Relaxed point defects in V2O5 (Pnma)

Each is one defect in a periodic cell, named by the atoms that it adds and removes. Nearby atoms may have rearranged, and its site needn't be the most stable one. Unless it was free, the lattice is the bulk crystal's, which may come from another functional.

One interstitial Cu atom (CuO40V16, net moment 1 μB), relaxed in r2SCAN with the lattice free:
57
Lattice="0.0465 -6.4813 -7.5123 0.0598 -6.4588 7.4931 -7.8797 -6.3959 -0.0172" pbc="T T T"
O -4.967 -11.264 -6.291
V -6.448 -11.275 -5.755
O -6.851 -13.086 -5.686
O -2.831 -9.479 -5.665
V -2.944 -8.11 -4.659
O -6.149 -11.274 -3.926
O -3.408 -11.247 -3.855
O -4.367 -8.173 -3.773
O -1.659 -8.122 -3.543
V -4.794 -11.307 -2.883
O -6.868 -8.094 -2.571
O -6.728 -14.523 -2.548
V -5.353 -8.071 -2.114
V -5.235 -14.564 -2.043
O -4.773 -12.755 -1.985
O -4.889 -6.233 -2.005
O -0.871 -9.944 -1.888
O -0.987 -3.492 -1.901
O -4.834 -9.957 -1.799
O -1.022 -6.322 -1.848
V -1.322 -8.161 -1.713
O -2.814 -8.29 -1.101
V -0.851 -11.355 -0.908
V -0.958 -4.886 -0.919
O -5.493 -14.523 -0.203
O -5.55 -8.106 -0.152
O -0.343 -8.113 -0.093
O -0.419 -1.64 -0.12
O -7.362 -17.744 0.049
O -7.443 -11.274 0.029
Cu -3.905 -9.676 -0.029
O -2.229 -11.255 0.127
O -2.286 -4.851 0.15
V -6.926 -8.02 0.848
V -6.824 -14.5 0.858
O -4.982 -11.085 1.033
V -6.467 -11.215 1.662
O -2.928 -9.457 1.722
O -6.797 -15.908 1.828
O -6.767 -13.068 1.786
O -6.919 -9.442 1.826
O -2.852 -13.094 1.892
O -2.975 -6.647 1.903
V -2.449 -11.343 2.045
V -2.528 -4.838 1.991
O -0.948 -11.295 2.52
O -1.033 -4.883 2.491
V -2.962 -8.092 2.812
O -6.115 -11.259 3.48
O -3.36 -11.188 3.644
O -4.341 -8.148 3.774
O -1.61 -8.115 3.851
V -4.811 -11.271 4.579
O -4.915 -9.905 5.6
O -0.949 -6.277 5.629
V -1.297 -8.116 5.692
O -2.784 -8.132 6.214
